Relaxed surfaces of AgCaPO4 (Cmcm)

Miller indices refer to the conventional cell with roughly a = 5.7 Å, b = 9.3 Å, c = 7.0 Å. A slab's termination, or an adsorbate's site, needn't be the most stable one. Unless it was free, the lattice is the bulk crystal's, which may come from another functional.

A (111) slab (12 Ag, 12 Ca, 48 O and 12 P atoms), relaxed in r2SCAN with the first 30 atoms held:
84
Lattice="8.8155 0 0 -2.9512 10.3247 0 0 0 26.8771" pbc="T T F"
Ca 2.773 0.793 11.462
Ca 1.297 5.955 11.462
Ag -0.106 2.518 11.717
Ag -1.581 7.68 11.717
O -0.842 4.935 11.78
O -2.318 10.097 11.78
O 7.116 0.035 12.749
O 2.002 2.571 12.722
O 5.64 5.197 12.749
O 0.526 7.733 12.722
P 7.092 4.819 13.065
P 5.616 9.981 13.065
O 2.444 4.998 13.329
O 0.969 10.16 13.329
Ca 5.545 1.585 13.439
Ca 4.07 6.747 13.439
O 7.171 3.335 13.548
O 5.695 8.497 13.548
P 2.524 3.514 13.812
P 1.048 8.676 13.812
O 3.975 3.135 14.129
O 2.5 8.297 14.129
O 0.274 0.599 14.155
O -1.202 5.762 14.155
O 1.642 3.397 15.097
O 0.166 8.56 15.097
Ag 2.381 0.653 15.16
Ag 0.905 5.815 15.16
Ca -0.497 2.378 15.415
Ca -1.973 7.54 15.415
Ag 1.518 5.766 7.705
O 0.671 7.958 7.709
O 2.163 3.5 7.762
Ag 3.879 2.282 7.86
Ca 2.502 9.134 8.268
O 5.5 1.064 8.6
O 3.328 6.936 8.616
O -1.485 8.837 8.759
O -0.003 3.738 8.939
P -0.116 8.253 9.016
P 1.449 3.32 9.138
Ca 0.082 0.06 9.541
O 1.593 1.839 9.614
O 5.737 3.375 9.561
Ca 7.174 5.102 9.588
O 4.32 8.841 9.715
O -0.183 6.92 9.819
P 4.185 7.282 9.834
O 0.744 9.286 9.829
P 5.894 1.884 9.878
O 5.533 6.596 9.913
O 7.322 1.505 10.225
O 2.097 4.244 10.196
O 4.945 1.547 11.073
Ag 4.187 4.29 11.094
O 3.401 6.997 11.166
Ag 2.594 9.317 11.409
Ag 4.071 9.34 15.469
O 6.214 1.336 15.711
Ag 5.429 4.042 15.784
O 4.67 6.786 15.804
O 7.518 4.089 16.681
O 2.293 6.828 16.652
P 5.43 1.05 17.044
O 4.082 1.736 16.964
P 3.722 6.449 17
O 5.92 9.371 17.048
O 0.983 1.413 17.059
O 2.344 9.816 17.162
Ca 2.441 3.23 17.289
O 3.879 4.958 17.316
O -0.793 6.493 17.263
Ca 0.718 8.273 17.336
P -0.65 5.012 17.739
P 0.916 0.079 17.862
O 0.803 4.595 17.938
O -0.667 9.82 18.119
O 6.287 1.397 18.261
O 4.115 7.268 18.277
Ca 4.162 9.524 18.609
Ag 5.737 6.05 19.018
O -1.364 4.832 19.115
O 0.129 0.375 19.168
Ag -0.718 2.566 19.172

A (111) slab (6 Ag, 6 Ca, 24 O and 6 P atoms), relaxed in r2SCAN with the first 16 atoms held:
42
Lattice="5.3691 0 0 2.4228 8.476 0 0 0 26.6227" pbc="T T F"
Ag 2.45 5.177 11.208
Ca 5.369 2.884 11.462
Ag 2.919 0.59 11.717
O 0.393 0.547 11.78
O 3.447 2.631 12.722
O 7.291 6.851 12.749
P 2.685 8.143 13.065
O 1.236 3.724 13.329
Ca 5.369 5.768 13.439
O 4.133 7.811 13.548
P 2.684 3.392 13.812
O 3.447 4.684 14.129
O 4.868 0.428 14.155
O 2.554 2.512 15.097
Ag 5.396 2.469 15.16
Ca 2.946 0.175 15.415
Ag 5.234 2.348 7.551
O 2.914 2.777 7.656
Ca 2.162 4.887 8.118
O 5.203 4.646 8.252
O 1.47 1.06 8.809
P 2.538 2.138 9.016
O 3.632 6.38 9.105
O 6.198 6.643 9.244
P 4.994 5.694 9.367
O 3.807 1.564 9.709
Ca 2.359 8.2 9.722
O 1.93 3.289 9.878
O 4.955 5.077 10.788
O 5.617 6.37 15.601
O 4.799 4.156 16.495
P 5.639 5.378 16.812
O 1.283 0.273 16.949
O 1.746 4.993 17.045
Ag 2.931 6.754 17.017
O 4.353 1.269 17.151
Ca 2.973 3.135 17.399
P 0.343 1.084 17.924
O 5.019 6.042 18.06
O 1.032 2.395 18.219
Ag 6.302 7.461 18.885
O 5.439 0.3 19.214

A (112) slab (8 Ag, 8 Ca, 32 O and 8 P atoms), relaxed in r2SCAN:
56
Lattice="5.3691 0 0 -0.5235 11.8623 0 0 0 25.6995" pbc="T T F"
Ag 2.317 0.35 7.122
O -0.291 11.718 7.273
O 3.857 1.705 7.661
O 3.958 5.324 8.181
P 5.09 0.978 8.257
O 0.789 2.06 8.506
Ca 2.511 3.565 8.538
O -0.071 7.483 8.517
Ag 2.321 7.166 8.59
Ca 4.782 9.782 8.769
P 4.903 6.104 9.128
O 0.852 5.291 9.396
O 4.74 0.199 9.526
O 2.684 9.31 9.481
O 4.135 6.33 10.449
Ag -0.084 3.186 10.477
O 2.82 3.354 10.746
O 0.583 9.943 10.707
P 2.059 9.462 10.895
O 2.015 8.092 11.623
Ca 2.261 5.551 11.727
O 2.828 10.469 11.743
Ca 4.776 11.727 11.705
Ag 4.861 8.039 11.863
O 1.451 1.602 11.988
P 2.681 2.522 12.066
O 3.973 1.712 12.286
O -0.027 4.461 12.506
O 2.449 3.531 13.193
O 3.819 6.28 13.413
P 5.111 5.469 13.633
O 0.972 6.39 13.711
Ag 2.408 11.815 13.837
Ca 0.162 2.441 13.972
Ca 2.492 8.127 13.994
O 4.44 9.385 13.956
O -0.115 11.762 14.076
P -0.16 10.392 14.804
O 4.972 4.638 14.953
O 1.316 9.911 14.993
Ag 2.507 4.806 15.222
O 3.656 1.662 15.25
O 3.051 7.792 16.173
O 4.584 10.544 16.219
O 1.571 2.701 16.304
P 2.889 1.888 16.572
Ca 2.486 10.072 16.93
Ag 0.102 0.826 17.109
O 2.494 0.509 17.182
Ca -0.088 4.426 17.161
O 1.634 5.932 17.194
P 2.702 7.014 17.443
O 3.834 2.668 17.518
O 3.935 6.287 18.039
O 2.19 8.136 18.426
Ag 0.106 7.641 18.577

A (010) slab (6 Ag, 6 Ca, 24 O and 6 P atoms), relaxed in r2SCAN:
42
Lattice="5.6247 0 0 0 6.9919 0 0 0 28.8021" pbc="T T F"
O 0 3.945 7.718
O 0 6.543 7.718
Ag 0 1.748 7.836
P 0 5.244 8.516
O 1.28 5.244 9.457
O 4.345 5.244 9.457
Ca 2.812 3.549 9.916
Ca 2.812 6.939 9.916
O 1.272 1.748 10.29
O 4.353 1.748 10.29
P 0 1.748 11.203
Ag 0 5.244 11.567
O 0 0.512 12.117
O 0 2.984 12.117
O 2.812 3.999 12.125
O 2.812 6.489 12.125
Ag 2.812 1.748 12.684
P 2.812 5.244 13.018
O 1.554 5.244 13.939
O 4.071 5.244 13.939
Ca 0 0 14.401
Ca 0 3.496 14.401
O 1.554 1.748 14.863
O 4.071 1.748 14.863
P 2.812 1.748 15.784
Ag 2.812 5.244 16.118
O 2.812 0.503 16.677
O 2.812 2.993 16.677
O 0 4.008 16.685
O 0 6.48 16.685
Ag 0 1.748 17.235
P 0 5.244 17.599
O 1.272 5.244 18.512
O 4.353 5.244 18.512
Ca 2.812 0.053 18.886
Ca 2.812 3.443 18.886
O 1.28 1.748 19.345
O 4.345 1.748 19.345
P 0 1.748 20.286
Ag 0 5.244 20.966
O 0 0.449 21.084
O 0 3.047 21.084

A (021) slab (12 Ag, 12 Ca, 48 O and 12 P atoms), relaxed in r2SCAN with the first 30 atoms held:
84
Lattice="8.8155 0 0 3.5889 10.6616 0 0 0 26.5024" pbc="T T F"
Ca 7.34 3.464 11.337
Ca 9.134 8.795 11.337
O 3.796 4.657 11.588
O 5.591 9.988 11.588
Ag 4.175 1.562 11.801
Ag 5.97 6.893 11.801
O 7.974 1.611 12.709
O 8.965 4.557 12.709
O 9.768 6.942 12.709
O 10.76 9.888 12.709
O 5.77 3.993 12.95
O 7.564 9.323 12.95
P 4.318 4.481 13.018
P 6.113 9.812 13.018
Ca 1.297 2.531 13.251
Ca 3.092 7.862 13.251
P 7.092 0.58 13.484
P 8.886 5.911 13.484
O 5.64 1.069 13.553
O 7.434 6.4 13.553
O 2.444 0.505 13.794
O 3.436 3.451 13.794
O 4.239 5.835 13.794
O 5.231 8.782 13.794
Ag 7.234 3.5 14.701
Ag 9.029 8.831 14.701
O 7.613 0.405 14.915
O 9.408 5.735 14.915
Ca 4.07 1.597 15.165
Ca 5.864 6.928 15.165
Ag 8.472 4.149 7.848
O 6.13 1.027 7.932
O 7.924 6.323 7.874
Ag 10.062 6.472 8.1
Ca 8.252 0.297 8.352
O 1.672 0.981 8.751
O 2.249 3.466 8.821
O 3.276 6.537 8.818
O 4.149 8.93 8.847
O 8.733 2.571 9.318
P 5.762 1.116 9.407
Ca 4.235 4.463 9.354
O 5.971 5.85 9.409
P 7.401 6.363 9.354
Ca 6.259 9.724 9.421
P 1.466 2.332 9.483
P 3.3 7.879 9.618
O 10.671 8.399 9.692
O 4.568 0.212 9.819
O 5.495 2.586 9.869
O 7.493 7.823 9.875
O 6.969 0.597 10.216
O 8.251 5.437 10.249
Ag 10.48 5.306 10.827
O 1.782 2.249 10.989
O 3.845 7.653 11.04
Ag 3.623 10.635 11.164
Ag 4.354 10.419 15.339
O 9.359 2.74 15.462
O 11.423 8.144 15.513
Ag 2.725 5.087 15.675
O 4.953 4.955 16.253
O 6.235 9.796 16.287
O 5.711 2.57 16.627
O 7.709 7.807 16.634
O 8.636 10.18 16.683
O 2.534 1.993 16.811
P 1.089 2.514 16.885
P 2.923 8.061 17.019
Ca 6.945 0.668 17.081
P 5.803 4.03 17.148
O 7.233 4.542 17.094
Ca 8.969 5.929 17.149
P 7.442 9.276 17.095
O 4.471 7.821 17.184
O 9.055 1.463 17.655
O 9.928 3.855 17.684
O 10.955 6.927 17.682
O 11.532 9.411 17.751
Ca 4.953 10.095 18.15
Ag 3.142 3.92 18.402
O 5.28 4.07 18.628
O 7.074 9.365 18.571
Ag 4.732 6.244 18.654
